Relaxed structures: Pnma GdAlO3(001) on R-3c LaAlO3(11-20)

1 cell of GdAlO3(001) on 1 of LaAlO3(11-20), with [100] along [1-10-1]; the film is strained by +2.1% and +1.1% in the plane and −0.8% along its normal. The learned potential PET-MAD placed the film on the substrate, for up to three pairs of terminations. DFT then relaxed up to 6 Å on each side of the interface, with the rest of the substrate held and the rest of the film rigid, and the same atoms of each slab alone.

The interface (28 Al, 14 Gd, 14 La and 84 O atoms), relaxed in r2SCAN+rVV10:
140
Lattice="5.3394 0 0 -0.0204 7.5582 0 0 0 50.4" pbc="T T F"
O 1.657 0.021 7.202
O 1.631 3.772 7.246
O 5.159 5.679 8.048
La 2.603 1.896 8.189
O 5.227 1.883 8.215
La 2.596 5.682 8.17
Al 0.139 3.81 8.316
Al 0.149 7.535 8.293
O 3.912 3.824 9.398
O 3.961 7.517 9.476
O 1.243 7.45 9.718
O 1.189 3.871 9.787
O 2.647 1.891 10.789
Al 2.665 0.006 10.914
La 5.32 1.877 10.917
Al 2.667 3.773 10.912
La 5.282 5.689 10.941
O 2.71 5.666 11.032
O 4.091 3.672 12.156
O 1.333 0.093 12.267
O 3.996 0.099 12.261
O 1.436 3.693 12.376
O -0.015 5.669 13.44
Al 0 0 13.591
La 2.665 1.89 13.591
Al -0.01 3.779 13.591
La 2.654 5.669 13.591
O -0.005 1.89 13.741
O 3.919 3.885 14.853
O 1.39 7.452 14.853
O 1.249 3.885 15.004
O 4.06 7.452 15.004
O 2.665 1.89 16.115
Al 2.67 0 16.266
La -0.005 1.89 16.266
Al 2.659 3.779 16.266
La -0.015 5.669 16.266
O 2.654 5.669 16.416
O 1.26 0.106 17.528
O 4.07 3.673 17.528
O 3.929 0.106 17.678
O 1.4 3.673 17.678
O -0.015 5.669 18.79
Al 0 0 18.94
La 2.665 1.89 18.94
Al -0.01 3.779 18.94
La 2.654 5.669 18.94
O -0.005 1.89 19.091
O 3.956 3.895 20.25
O 1.382 7.443 20.213
O 1.285 3.899 20.316
O 4.052 7.439 20.353
O 2.676 1.889 21.427
Al 2.669 0.01 21.624
La 5.314 1.894 21.61
Al 2.643 3.769 21.622
La -0.001 5.668 21.613
O 2.651 5.669 21.797
O 1.256 0.167 22.889
O 1.3 3.608 22.948
O 3.938 0.158 23.047
O 3.982 3.626 22.988
O 5.308 5.67 24.062
La 2.616 1.891 24.274
Al 0.005 3.788 24.326
La 2.722 5.663 24.289
Al -0.014 7.55 24.326
O 5.324 1.89 24.621
O 1.412 4.023 25.55
O 1.429 7.321 25.518
O 4.101 4.012 25.766
O 4.116 7.323 25.793
O 2.722 1.889 26.645
Gd 0.137 5.669 26.853
Al 2.626 0.002 26.965
Gd 5.092 1.891 26.981
Al 2.611 3.777 26.967
O 2.531 5.67 27.306
O 1.092 0.307 28.056
O 1.093 3.467 28.071
O 3.774 0.288 28.43
O 3.774 3.493 28.42
O 5.204 5.669 29.117
Gd 2.395 1.889 29.443
Al 5.298 3.78 29.532
Al 5.287 7.557 29.531
Gd 2.868 5.669 29.586
O 0.051 1.888 29.92
O 1.489 4.106 30.642
O 1.484 7.232 30.636
O 4.161 4.11 31.006
O 4.156 7.226 31.011
O 2.733 1.889 31.674
Gd 0.192 5.669 32.028
Al 2.646 0 32.109
Al 2.636 3.779 32.108
Gd 5.08 1.89 32.19
O 2.54 5.669 32.544
O 1.138 0.369 33.236
O 1.134 3.409 33.239
O 3.808 0.369 33.569
O 3.804 3.409 33.565
O 5.209 5.669 34.26
Gd 2.411 1.89 34.615
Al 5.316 0.001 34.696
Al 5.306 3.779 34.696
Gd 2.862 5.67 34.776
O 0.063 1.889 35.131
O 1.468 4.149 35.826
O 1.464 7.189 35.822
O 4.138 4.149 36.151
O 4.134 7.189 36.157
O 2.733 1.889 36.847
Gd 0.192 5.669 37.202
Al 2.646 0 37.282
Al 2.636 3.779 37.282
Gd 5.08 1.89 37.363
O 2.54 5.669 37.718
O 1.078 0.355 38.318
O 1.072 3.425 38.321
O 3.782 0.357 38.771
O 3.775 3.424 38.768
O 5.173 5.67 39.433
Al 5.327 0.007 39.846
Gd 2.397 1.891 39.76
Al 5.316 3.774 39.847
Gd 2.952 5.671 39.949
O 0.138 1.89 40.286
O 1.577 4.065 40.764
O 1.571 7.278 40.763
O 4.204 4.071 41.406
O 4.201 7.27 41.41
O 2.885 1.889 42.2
Al 2.515 3.819 42.301
Al 2.505 7.519 42.303
Gd 5.255 1.881 42.489
Gd 0.273 5.664 42.466
O 2.585 5.669 42.665
O 0.985 0.139 43.278
O 0.972 3.635 43.275

The strained slab of Pnma GdAlO3(001) alone (14 Al, 14 Gd and 42 O atoms), relaxed in r2SCAN+rVV10:
70
Lattice="5.3394 0 0 -0.0204 7.5582 0 0 0 30.24" pbc="T T F"
O 4.289 3.905 6.476
O 4.279 7.438 6.477
O 2.652 1.89 7.123
Gd 5.029 1.893 7.32
Gd 0.005 5.674 7.294
Al 2.775 0.039 7.466
Al 2.766 3.742 7.466
O 2.422 5.671 7.557
O 1.101 0.255 8.395
O 1.095 3.527 8.396
O 3.729 0.259 8.991
O 3.722 3.521 8.99
O 5.166 5.67 9.541
Gd 2.345 1.89 9.858
Al 5.295 3.788 9.952
Gd 2.846 5.67 10.013
Al 5.285 7.551 9.953
O 0.069 1.891 10.316
O 1.482 4.106 11.049
O 1.476 7.233 11.048
O 4.172 4.118 11.462
O 4.166 7.222 11.465
O 2.728 1.89 12.1
Al 2.641 0.001 12.535
Al 2.631 3.78 12.534
Gd 0.187 5.67 12.454
Gd 5.075 1.89 12.616
O 2.534 5.67 12.97
O 1.133 0.37 13.662
O 1.129 3.41 13.665
O 3.803 0.37 13.996
O 3.799 3.409 13.991
O 5.204 5.67 14.686
Gd 2.405 1.891 15.041
Al 5.311 0.001 15.122
Al 5.301 3.78 15.122
Gd 2.857 5.67 15.203
O 0.058 1.89 15.557
O 1.459 7.19 16.248
O 1.463 4.15 16.252
O 4.132 4.15 16.577
O 4.129 7.19 16.583
O 2.728 1.89 17.273
Gd 0.187 5.67 17.628
Al 2.641 0.001 17.709
Al 2.631 3.78 17.708
Gd 5.075 1.89 17.789
O 2.534 5.67 18.144
O 1.073 0.355 18.744
O 1.066 3.425 18.747
O 3.776 0.358 19.197
O 3.77 3.425 19.194
O 5.167 5.671 19.86
Gd 2.392 1.891 20.186
Al 5.322 0.008 20.273
Al 5.31 3.775 20.273
Gd 2.946 5.672 20.375
O 0.132 1.891 20.712
O 1.572 4.066 21.19
O 1.566 7.279 21.189
O 4.199 4.072 21.832
O 4.195 7.271 21.836
O 2.88 1.89 22.626
Al 2.509 3.82 22.727
Al 2.5 7.519 22.729
Gd 5.249 1.881 22.915
Gd 0.267 5.665 22.892
O 2.579 5.67 23.091
O 0.979 0.14 23.704
O 0.967 3.635 23.701

The interface (28 Al, 14 Gd, 14 La and 84 O atoms), relaxed in r2SCAN+rVV10:
140
Lattice="5.3394 0 0 -0.0204 7.5582 0 0 0 50.4" pbc="T T F"
O 1.689 0.021 7.124
O 3.636 3.759 7.126
O -0.015 5.668 8.019
La 2.665 1.893 8.109
La 2.654 5.67 8.065
O -0.003 1.89 8.152
Al 5.11 3.799 8.214
Al 0.199 7.539 8.213
O 1.404 3.832 9.278
O 3.905 7.505 9.274
O 4.12 3.844 9.703
O 1.188 7.489 9.701
O 2.665 1.889 10.711
Al 2.655 0.007 10.828
La 5.334 1.892 10.833
Al 2.674 3.772 10.829
La 5.323 5.67 10.847
O 2.656 5.67 10.934
O 4.045 0.082 12.121
O 1.286 3.697 12.124
O 1.388 0.105 12.231
O 3.943 3.671 12.23
O -0.015 5.669 13.356
Al 0 0 13.506
La 2.665 1.89 13.506
Al -0.01 3.779 13.506
La 2.654 5.669 13.506
O -0.005 1.89 13.657
O 3.919 3.885 14.768
O 1.39 7.452 14.768
O 1.249 3.885 14.919
O 4.06 7.452 14.919
O 2.665 1.89 16.031
Al 2.67 0 16.181
La -0.005 1.89 16.181
Al 2.659 3.779 16.181
La -0.015 5.669 16.181
O 2.654 5.669 16.332
O 1.26 0.106 17.443
O 4.07 3.673 17.443
O 3.929 0.106 17.594
O 1.4 3.673 17.594
O -0.015 5.669 18.705
Al 0 0 18.856
La 2.665 1.89 18.856
Al -0.01 3.779 18.856
La 2.654 5.669 18.856
O -0.005 1.89 19.006
O 3.927 3.894 20.129
O 1.351 7.442 20.167
O 4.022 7.438 20.23
O 1.258 3.899 20.268
O 2.652 1.89 21.343
Al 2.685 0.01 21.538
La 0.015 1.885 21.525
Al 2.66 3.769 21.539
La 5.31 5.67 21.529
O 2.658 5.668 21.713
O 4.072 3.612 22.804
O 1.347 0.153 22.905
O 4.029 0.172 22.864
O 1.39 3.622 22.963
O 0 5.668 23.978
La 2.713 1.889 24.19
Al 5.321 3.787 24.242
La 2.586 5.674 24.205
Al 5.303 7.55 24.242
O 0.004 1.89 24.536
O 3.879 4.016 25.435
O 3.896 7.315 25.465
O 1.192 4.014 25.708
O 1.207 7.325 25.682
O 2.606 1.891 26.561
Gd 5.171 5.668 26.769
Al 2.717 0.003 26.882
Gd 0.235 1.889 26.897
Al 2.702 3.777 26.881
O 2.776 5.668 27.222
O 4.235 0.312 27.987
O 4.236 3.472 27.972
O 1.554 0.286 28.336
O 1.554 3.491 28.346
O 0.103 5.669 29.034
Al 0.03 -0.001 29.448
Gd 2.933 1.89 29.359
Al 0.021 3.781 29.447
Gd 2.44 5.668 29.502
O 5.277 1.892 29.836
O 3.824 4.106 30.552
O 3.819 7.231 30.558
O 1.152 4.111 30.926
O 1.147 7.227 30.922
O 2.595 1.891 31.59
Gd 5.116 5.669 31.945
Al 2.692 0 32.024
Al 2.682 3.779 32.025
Gd 0.248 1.89 32.106
O 2.768 5.668 32.461
O 4.194 0.37 33.155
O 4.19 3.411 33.152
O 1.524 0.371 33.481
O 1.52 3.41 33.486
O 0.099 5.668 34.176
Gd 2.918 1.89 34.531
Al 0.022 0.001 34.612
Al 0.012 3.779 34.612
Gd 2.446 5.668 34.693
O 5.265 1.89 35.047
O 3.844 4.149 35.738
O 3.84 7.189 35.742
O 1.174 4.149 36.073
O 1.171 7.189 36.067
O 2.595 1.891 36.763
Gd 5.116 5.669 37.118
Al 2.692 0 37.198
Al 2.682 3.779 37.199
Gd 0.248 1.89 37.279
O 2.768 5.668 37.634
O 4.252 0.37 38.252
O 4.195 3.435 38.315
O 1.519 3.389 38.621
O 1.579 0.335 38.724
O 0.092 5.709 39.309
Gd 2.934 1.896 39.752
Al -0.002 3.785 39.754
Gd 2.449 5.664 39.831
Al -0.009 7.548 39.759
O 5.26 1.867 40.221
O 3.746 7.284 40.735
O 3.864 4.019 40.975
O 1.205 4.245 41.004
O 1.14 7.229 41.471
O 2.543 1.917 42.152
Al 2.307 3.825 42.328
Al 2.853 7.406 42.309
Gd 0.136 1.718 42.435
Gd 5.131 5.514 42.455
O 2.818 5.546 42.746
O 4.364 0.068 43.293
O 0.742 3.653 43.357

The strained slab of Pnma GdAlO3(001) alone (14 Al, 14 Gd and 42 O atoms), relaxed in r2SCAN+rVV10:
70
Lattice="5.3394 0 0 -0.0204 7.5582 0 0 0 30.72" pbc="T T F"
O 4.574 3.897 6.574
O 0.982 7.521 6.621
O 2.56 2.002 7.222
Gd 0.185 2.026 7.494
Gd 5.277 5.82 7.525
Al 2.488 0.139 7.615
Al 3.035 3.745 7.588
O 2.746 5.646 7.745
O 4.185 0.284 8.489
O 1.435 3.57 8.912
O 4.086 3.398 8.968
O 1.577 0.236 9.178
O 0.065 5.694 9.78
Gd 2.851 1.905 10.121
Al 0.024 0.009 10.201
Al 0.005 3.781 10.198
Gd 2.459 5.651 10.171
O 5.288 1.861 10.578
O 3.791 7.251 11.25
O 3.852 4.141 11.365
O 1.191 4.097 11.614
O 1.131 7.219 11.691
O 2.592 1.891 12.337
Gd 5.113 5.67 12.691
Al 2.689 0.001 12.771
Al 2.679 3.78 12.772
Gd 0.245 1.891 12.853
O 2.765 5.669 13.208
O 4.191 0.371 13.902
O 4.187 3.412 13.899
O 1.521 0.372 14.228
O 1.517 3.411 14.233
O 0.096 5.669 14.923
Gd 2.914 1.891 15.278
Al 0.019 0.001 15.359
Al 0.009 3.78 15.359
Gd 2.443 5.669 15.44
O 5.262 1.891 15.794
O 3.84 4.149 16.485
O 3.836 7.189 16.489
O 1.171 4.15 16.82
O 1.167 7.189 16.814
O 2.592 1.891 17.51
Al 2.689 0.001 17.945
Al 2.679 3.78 17.946
Gd 5.113 5.67 17.865
Gd 0.245 1.891 18.026
O 2.765 5.669 18.381
O 4.249 0.371 18.999
O 4.192 3.436 19.062
O 1.515 3.39 19.368
O 1.576 0.336 19.471
O 0.089 5.71 20.056
Gd 2.93 1.897 20.499
Al -0.005 3.786 20.501
Al -0.013 7.549 20.506
Gd 2.445 5.665 20.579
O 5.257 1.868 20.969
O 3.742 7.285 21.482
O 3.86 4.02 21.722
O 1.202 4.246 21.751
O 1.137 7.23 22.218
O 2.54 1.918 22.899
Al 2.303 3.826 23.076
Al 2.85 7.407 23.055
Gd 0.132 1.718 23.183
Gd 5.127 5.515 23.202
O 2.815 5.547 23.493
O 4.36 0.068 24.04
O 0.738 3.654 24.104

The interface (28 Al, 14 Gd, 14 La and 84 O atoms), relaxed in r2SCAN+rVV10:
140
Lattice="5.3394 0 0 -0.0204 7.5582 0 0 0 50.4" pbc="T T F"
O 1.657 0.021 7.124
O 1.631 3.772 7.168
O 5.159 5.679 7.971
La 2.603 1.896 8.111
O 5.227 1.883 8.138
La 2.596 5.682 8.092
Al 0.139 3.81 8.238
Al 0.149 7.535 8.216
O 3.912 3.824 9.32
O 3.961 7.517 9.399
O 1.243 7.45 9.641
O 1.189 3.871 9.709
O 2.647 1.891 10.712
Al 2.665 0.006 10.836
La 5.32 1.877 10.839
Al 2.667 3.773 10.835
La 5.282 5.689 10.863
O 2.71 5.666 10.955
O 4.091 3.672 12.078
O 1.333 0.093 12.189
O 3.996 0.099 12.183
O 1.436 3.693 12.298
O -0.015 5.669 13.363
Al 0 0 13.513
La 2.665 1.89 13.513
Al -0.01 3.779 13.513
La 2.654 5.669 13.513
O -0.005 1.89 13.664
O 3.919 3.885 14.775
O 1.39 7.452 14.775
O 1.249 3.885 14.926
O 4.06 7.452 14.926
O 2.665 1.89 16.038
Al 2.67 0 16.188
La -0.005 1.89 16.188
Al 2.659 3.779 16.188
La -0.015 5.669 16.188
O 2.654 5.669 16.339
O 1.26 0.106 17.45
O 4.07 3.673 17.45
O 3.929 0.106 17.601
O 1.4 3.673 17.601
O -0.015 5.669 18.712
Al 0 0 18.863
La 2.665 1.89 18.863
Al -0.01 3.779 18.863
La 2.654 5.669 18.863
O -0.005 1.89 19.013
O 1.393 7.516 20.118
O 1.277 3.828 20.237
O 3.949 3.819 20.159
O 4.063 7.515 20.278
La 0.006 1.891 21.535
Al 2.643 3.816 21.537
O 2.662 5.67 21.498
La 5.31 5.662 21.541
Al 2.649 7.523 21.538
O 2.665 1.89 21.563
O 1.225 7.466 22.797
O 1.305 3.872 22.87
O 3.986 3.869 22.903
O 3.908 7.469 22.974
O 5.314 1.888 24.038
Al 0.004 0.024 24.244
La 2.724 1.898 24.191
Al 0.006 3.754 24.246
La 2.606 5.669 24.183
O 5.313 5.668 24.475
O 1.456 0.216 25.427
O 1.419 3.555 25.465
O 4.142 0.214 25.717
O 4.105 3.566 25.687
O 2.713 5.669 26.563
Gd 0.149 1.889 26.762
Al 2.612 3.787 26.883
Gd 5.083 5.668 26.887
Al 2.608 7.551 26.879
O 2.542 1.888 27.208
O 1.087 4.092 27.982
O 1.073 7.255 27.969
O 3.769 4.067 28.339
O 3.754 7.272 28.346
O 5.213 1.89 29.028
Al 5.305 0.002 29.444
Al 5.297 3.778 29.445
Gd 2.383 5.669 29.357
Gd 2.877 1.89 29.497
O 0.04 5.67 29.834
O 1.499 0.327 30.551
O 1.492 3.451 30.553
O 4.171 0.334 30.922
O 4.164 3.449 30.922
O 2.722 5.669 31.587
Gd 0.201 1.891 31.942
Al 2.645 0.001 32.022
Al 2.635 3.78 32.023
Gd 5.069 5.67 32.103
O 2.549 1.891 32.458
O 1.127 4.149 33.149
O 1.123 7.189 33.152
O 3.797 4.149 33.483
O 3.793 7.188 33.479
O 5.218 1.891 34.173
Gd 2.399 5.67 34.528
Al 5.315 0.001 34.609
Al 5.305 3.78 34.609
Gd 2.871 1.891 34.69
O 0.051 5.669 35.044
O 1.477 0.371 35.739
O 1.473 3.411 35.735
O 4.146 0.371 36.065
O 4.143 3.41 36.07
O 2.722 5.669 36.761
Gd 0.201 1.891 37.115
Al 2.645 0.001 37.195
Al 2.635 3.78 37.196
Gd 5.069 5.67 37.277
O 2.549 1.891 37.631
O 1.065 7.189 38.249
O 1.122 4.125 38.312
O 3.798 4.17 38.618
O 3.738 7.224 38.721
O 5.224 1.85 39.306
Gd 2.383 5.663 39.749
Al 5.326 0.012 39.757
Gd 2.868 1.895 39.829
Al 5.319 3.775 39.751
O 0.057 5.692 40.219
O 1.571 0.275 40.733
O 4.112 3.314 41.001
O 1.453 3.54 40.973
O 4.177 0.331 41.468
O 2.774 5.642 42.149
Al 2.464 0.154 42.306
Al 3.01 3.734 42.326
Gd 5.181 5.842 42.433
Gd 0.186 2.045 42.453
O 2.498 2.013 42.743
O 0.953 7.492 43.29
O 4.575 3.907 43.355
